Relaxed structures from a DFT study of SiH2N(C(CH3)(NCH3))(CH3) adsorbed on Ni(111)

They can include metastable forms and reference structures, such as a clean host or a free molecule. Learned potentials proposed many of the starting structures, and made any amorphous part.

A slab (C4H11N2Ni64Si, net moment 37.8 μB), relaxed in rev-vdW-DF2 with the first 32 atoms held:
82
Lattice="9.8909 0 0 -4.9455 8.5658 0 0 0 25" pbc="T T F"
Ni 0 0 6
Ni 2.473 0 6
Ni 4.946 0 6
Ni 7.418 0 6
Ni -1.236 2.141 6
Ni 1.236 2.141 6
Ni 3.709 2.141 6
Ni 6.182 2.141 6
Ni -2.473 4.283 6
Ni 0 4.283 6
Ni 2.473 4.283 6
Ni 4.946 4.283 6
Ni -3.709 6.424 6
Ni -1.236 6.424 6
Ni 1.236 6.424 6
Ni 3.709 6.424 6
Ni 0 1.428 8.019
Ni 2.473 1.428 8.019
Ni 4.946 1.428 8.019
Ni 7.418 1.428 8.019
Ni -1.236 3.569 8.019
Ni 1.236 3.569 8.019
Ni 3.709 3.569 8.019
Ni 6.182 3.569 8.019
Ni -2.473 5.71 8.019
Ni 0 5.71 8.019
Ni 2.473 5.71 8.019
Ni 4.946 5.71 8.019
Ni -3.709 7.852 8.019
Ni -1.236 7.852 8.019
Ni 1.236 7.852 8.019
Ni 3.709 7.852 8.019
Ni 1.24 0.703 10.027
Ni 6.199 0.691 10.022
Ni 8.664 0.697 10.027
Ni 4.953 2.845 10.033
Ni 7.433 2.847 10.017
Ni 0.011 2.852 10.024
Ni 2.48 2.854 10.033
Ni -1.227 5.001 10.02
Ni 1.247 4.998 10.036
Ni 3.72 4.981 10.045
Ni 6.181 4.982 10.045
Ni -2.467 7.145 10.021
Ni 0.005 7.141 10.022
Ni 3.719 0.742 10.066
Ni 2.481 7.112 10.056
Ni 4.935 7.118 10.05
Ni 2.489 0.016 12.034
Ni 4.942 0.026 12.014
Ni -1.211 2.114 12.028
Ni 1.227 2.113 12.013
Ni 6.26 2.088 11.987
Ni -0.02 4.247 12.015
Ni -2.42 4.264 12.019
Ni -3.661 6.42 12.008
Ni -1.269 6.43 12.019
Ni -4.918 8.557 12.035
Ni 5.076 4.226 12.083
Ni 2.417 4.268 12.075
Ni 1.134 6.398 12.081
Ni 3.786 6.361 12.118
Ni 2.513 8.551 12.074
Ni 3.718 2.207 12.169
N 4.19 3.478 13.629
H 0.883 6.254 13.636
Si 2.317 7.147 13.798
C 3.093 4.368 13.906
N 3.512 5.783 14.052
H 5.656 2.168 14.394
H 5.535 5.516 14.673
C 4.784 2.73 14.759
H 1.841 2.866 14.835
C 2.127 3.917 14.99
H 1.21 4.52 14.973
C 4.622 6.042 14.994
H 4.845 7.119 14.997
H 4.068 2.014 15.194
H 2.154 7.759 15.159
H 5.119 3.424 15.549
H 2.585 4.016 15.992
H 4.342 5.728 16.015

A slab (C4H11N2Ni64Si, net moment 38.7 μB), relaxed in rev-vdW-DF2 with the first 32 atoms held:
82
Lattice="9.8909 0 0 -4.9455 8.5658 0 0 0 25" pbc="T T F"
Ni 0 0 6
Ni 2.473 0 6
Ni 4.946 0 6
Ni 7.418 0 6
Ni -1.236 2.141 6
Ni 1.236 2.141 6
Ni 3.709 2.141 6
Ni 6.182 2.141 6
Ni -2.473 4.283 6
Ni 0 4.283 6
Ni 2.473 4.283 6
Ni 4.946 4.283 6
Ni -3.709 6.424 6
Ni -1.236 6.424 6
Ni 1.236 6.424 6
Ni 3.709 6.424 6
Ni 0 1.428 8.019
Ni 2.473 1.428 8.019
Ni 4.946 1.428 8.019
Ni 7.418 1.428 8.019
Ni -1.236 3.569 8.019
Ni 1.236 3.569 8.019
Ni 3.709 3.569 8.019
Ni 6.182 3.569 8.019
Ni -2.473 5.71 8.019
Ni 0 5.71 8.019
Ni 2.473 5.71 8.019
Ni 4.946 5.71 8.019
Ni -3.709 7.852 8.019
Ni -1.236 7.852 8.019
Ni 1.236 7.852 8.019
Ni 3.709 7.852 8.019
Ni 1.249 0.713 10.029
Ni 3.718 0.719 10.038
Ni 6.186 0.705 10.014
Ni 8.663 0.709 10.017
Ni 2.492 2.848 10.036
Ni 0.017 2.854 10.027
Ni 7.425 2.852 10.017
Ni -1.231 4.995 10.021
Ni 1.24 4.996 10.008
Ni 6.171 4.983 10.044
Ni -2.469 7.135 10.021
Ni 0.009 7.136 10.023
Ni 4.944 2.861 10.063
Ni 3.723 4.999 10.074
Ni 2.499 7.114 10.062
Ni 4.937 7.123 10.056
Ni 0.017 0.013 12.004
Ni 7.426 0.006 11.997
Ni -1.218 2.138 12.018
Ni 1.227 2.136 12.042
Ni 6.234 2.114 11.991
Ni -2.443 4.274 12.008
Ni -0.009 4.282 12.024
Ni 2.419 4.302 12.009
Ni -3.67 6.43 12.005
Ni -1.228 6.416 12.028
Ni 1.217 6.417 12.013
Ni -2.472 8.534 12.022
Ni 0.024 8.536 12.024
Ni 3.729 2.062 12.121
Ni 4.998 4.297 12.147
Ni 3.708 6.43 12.235
H 3.878 1.874 13.701
Si 3.265 3.442 13.803
N 3.936 6.449 14.178
N 4.876 4.316 14.278
H 2.581 8.033 14.325
H 5.955 2.519 14.408
C 4.646 5.578 14.845
H 6.867 3.942 14.938
C 3.461 7.653 14.869
H 4.227 8.447 14.855
C 5.875 3.466 14.96
H 2.598 3.347 15.15
H 3.154 7.442 15.905
H 5.584 3.241 16
H 6.316 5.675 16.174
C 5.232 5.86 16.199
H 5.078 6.898 16.502
H 4.807 5.195 16.968

A slab (C4H11N2Ni64Si, net moment 38.9 μB), relaxed in rev-vdW-DF2 with the first 32 atoms held:
82
Lattice="9.8909 0 0 -4.9455 8.5658 0 0 0 25" pbc="T T F"
Ni 0 0 6
Ni 2.473 0 6
Ni 4.946 0 6
Ni 7.418 0 6
Ni -1.236 2.141 6
Ni 1.236 2.141 6
Ni 3.709 2.141 6
Ni 6.182 2.141 6
Ni -2.473 4.283 6
Ni 0 4.283 6
Ni 2.473 4.283 6
Ni 4.946 4.283 6
Ni -3.709 6.424 6
Ni -1.236 6.424 6
Ni 1.236 6.424 6
Ni 3.709 6.424 6
Ni 0 1.428 8.019
Ni 2.473 1.428 8.019
Ni 4.946 1.428 8.019
Ni 7.418 1.428 8.019
Ni -1.236 3.569 8.019
Ni 1.236 3.569 8.019
Ni 3.709 3.569 8.019
Ni 6.182 3.569 8.019
Ni -2.473 5.71 8.019
Ni 0 5.71 8.019
Ni 2.473 5.71 8.019
Ni 4.946 5.71 8.019
Ni -3.709 7.852 8.019
Ni -1.236 7.852 8.019
Ni 1.236 7.852 8.019
Ni 3.709 7.852 8.019
Ni 1.239 0.708 10.017
Ni 3.714 0.708 10.023
Ni 6.184 0.706 10.031
Ni 8.657 0.727 10.044
Ni 2.473 2.846 10.018
Ni 4.95 2.851 10.029
Ni 7.427 2.85 10.031
Ni 1.235 4.985 10.033
Ni 3.715 4.998 10.016
Ni 6.19 4.992 10.012
Ni 2.473 7.138 10.019
Ni 4.951 7.149 10.017
Ni -0.002 2.86 10.061
Ni -1.218 4.993 10.076
Ni -2.448 7.12 10.058
Ni -0.018 7.119 10.068
Ni 1.296 2.108 12.047
Ni 3.721 2.132 12.028
Ni 6.147 2.132 12.031
Ni 2.528 4.273 11.989
Ni 4.943 4.282 12.024
Ni 7.372 4.281 11.992
Ni 1.271 6.439 12.002
Ni 3.717 6.428 12.017
Ni 6.151 6.422 11.989
Ni 2.461 8.539 12.024
Ni -4.933 8.558 12.03
Ni -2.463 8.564 12.003
Ni -0.002 8.563 12.03
Ni 8.577 2.122 12.115
Ni 0.071 4.318 12.124
Ni -1.244 6.406 12.252
H 8.263 2.282 13.671
Si 0.055 2.46 13.816
N 0.092 4.287 14.181
N -1.496 6.013 14.159
H -2.569 7.796 14.407
H 2.191 4.146 14.453
C -0.999 4.986 14.777
H 1.51 5.764 14.786
H -3.499 6.327 14.788
C 1.338 4.683 14.9
C -2.506 6.804 14.875
H 0.265 1.821 15.167
H -2.251 6.923 15.939
H 1.274 4.42 15.973
H 7.325 4.337 16.094
C -1.478 4.511 16.121
H -0.981 3.574 16.398
H -1.288 5.255 16.911

A slab (C4H11N2Ni64Si, net moment 38.7 μB), relaxed in rev-vdW-DF2 with the first 32 atoms held:
82
Lattice="9.8909 0 0 -4.9455 8.5658 0 0 0 25" pbc="T T F"
Ni 0 0 6
Ni 2.473 0 6
Ni 4.946 0 6
Ni 7.418 0 6
Ni -1.236 2.141 6
Ni 1.236 2.141 6
Ni 3.709 2.141 6
Ni 6.182 2.141 6
Ni -2.473 4.283 6
Ni 0 4.283 6
Ni 2.473 4.283 6
Ni 4.946 4.283 6
Ni -3.709 6.424 6
Ni -1.236 6.424 6
Ni 1.236 6.424 6
Ni 3.709 6.424 6
Ni 0 1.428 8.019
Ni 2.473 1.428 8.019
Ni 4.946 1.428 8.019
Ni 7.418 1.428 8.019
Ni -1.236 3.569 8.019
Ni 1.236 3.569 8.019
Ni 3.709 3.569 8.019
Ni 6.182 3.569 8.019
Ni -2.473 5.71 8.019
Ni 0 5.71 8.019
Ni 2.473 5.71 8.019
Ni 4.946 5.71 8.019
Ni -3.709 7.852 8.019
Ni -1.236 7.852 8.019
Ni 1.236 7.852 8.019
Ni 3.709 7.852 8.019
Ni 3.697 0.703 10.043
Ni 6.185 0.714 10.018
Ni 8.676 0.696 10.047
Ni 2.465 2.843 10.031
Ni 7.437 2.847 10.023
Ni 4.95 2.859 10.017
Ni -1.232 4.995 10.029
Ni 1.238 4.994 10.022
Ni 3.718 4.996 10.032
Ni 6.192 4.986 10
Ni 0.003 7.137 10.024
Ni 2.479 7.132 10.026
Ni 4.948 7.129 10.039
Ni 1.241 0.704 10.076
Ni 0.03 2.836 10.07
Ni -2.464 7.169 10.057
Ni 7.378 0.015 12.005
Ni 6.192 2.143 12.019
Ni 8.641 2.14 12.021
Ni 3.766 2.167 11.969
Ni -2.45 4.257 12.031
Ni -0.003 4.279 12.032
Ni 2.456 4.271 11.989
Ni 4.975 4.286 12.039
Ni -3.623 6.353 11.989
Ni -1.209 6.413 12.027
Ni 1.2 6.418 12.028
Ni 0.018 8.56 12.014
Ni 3.615 6.394 12.083
Ni 4.91 8.545 12.091
Ni 1.222 2.151 12.177
Ni -2.443 8.546 12.259
H 3.317 6.531 13.627
N 2.026 1.367 13.774
Si 5.024 6.451 13.78
C 1.762 0.054 14.116
N -4.593 8.253 14.062
H 3.01 3.15 14.306
H 3.955 1.688 14.702
C 2.939 2.114 14.663
H 8.354 0.155 14.875
H -0.362 1.495 14.919
C 9.409 0.41 15.051
H 5.061 5.787 15.13
H -1.294 8.108 15.053
H -2.534 6.85 15.159
C -2.369 7.935 15.191
H 2.516 2.12 15.684
H 9.685 0.122 16.081
H -2.659 8.298 16.196

A slab (C4H11N2Ni64Si, net moment 38.5 μB), relaxed in rev-vdW-DF2 with the first 32 atoms held:
82
Lattice="9.8909 0 0 -4.9455 8.5658 0 0 0 25" pbc="T T F"
Ni 0 0 6
Ni 2.473 0 6
Ni 4.946 0 6
Ni 7.418 0 6
Ni -1.236 2.141 6
Ni 1.236 2.141 6
Ni 3.709 2.141 6
Ni 6.182 2.141 6
Ni -2.473 4.283 6
Ni 0 4.283 6
Ni 2.473 4.283 6
Ni 4.946 4.283 6
Ni -3.709 6.424 6
Ni -1.236 6.424 6
Ni 1.236 6.424 6
Ni 3.709 6.424 6
Ni 0 1.428 8.019
Ni 2.473 1.428 8.019
Ni 4.946 1.428 8.019
Ni 7.418 1.428 8.019
Ni -1.236 3.569 8.019
Ni 1.236 3.569 8.019
Ni 3.709 3.569 8.019
Ni 6.182 3.569 8.019
Ni -2.473 5.71 8.019
Ni 0 5.71 8.019
Ni 2.473 5.71 8.019
Ni 4.946 5.71 8.019
Ni -3.709 7.852 8.019
Ni -1.236 7.852 8.019
Ni 1.236 7.852 8.019
Ni 3.709 7.852 8.019
Ni 1.244 0.711 10.03
Ni 3.724 0.717 10.029
Ni 6.195 0.696 9.99
Ni 2.474 2.85 10.024
Ni 4.94 2.887 10.044
Ni 7.428 2.863 10.038
Ni -1.23 4.994 10.022
Ni 1.248 4.989 10.021
Ni -2.466 7.129 10.03
Ni 0.008 7.131 10.023
Ni 2.487 7.133 10.019
Ni 4.955 7.138 10.023
Ni 8.659 0.727 10.054
Ni -0.01 2.846 10.057
Ni 3.739 4.984 10.065
Ni 6.169 4.983 10.078
Ni 6.11 2.057 11.931
Ni 2.486 0.006 12.033
Ni 1.259 2.132 12.033
Ni 3.694 2.129 12.024
Ni 0.057 4.301 12.014
Ni 2.488 4.269 12.011
Ni 1.258 6.42 12.016
Ni 3.725 6.425 12.004
Ni -3.712 6.471 12.023
Ni -1.197 6.466 12.028
Ni 0.005 8.545 12.022
Ni 2.467 8.535 12.018
Ni -4.925 8.555 12.028
Ni -2.427 4.414 12.054
Ni -1.191 2.1 12.17
Ni 4.968 4.248 12.434
Si 7.16 2.923 13.581
H -2.247 4.614 13.589
H -1.26 2.219 13.837
H 3.826 6.216 14.191
N 4.751 4.348 14.442
H 2.726 4.948 14.775
C 3.754 5.341 14.862
N 6.377 2.828 15.16
C 5.248 3.578 15.386
H 7.729 1.341 15.727
H 3.929 5.71 15.885
C 6.799 1.787 16.101
H 6.05 0.982 16.178
H 3.579 3.792 16.74
C 4.622 3.467 16.754
H 6.997 2.2 17.101
H 4.645 2.426 17.098
H 5.168 4.072 17.496
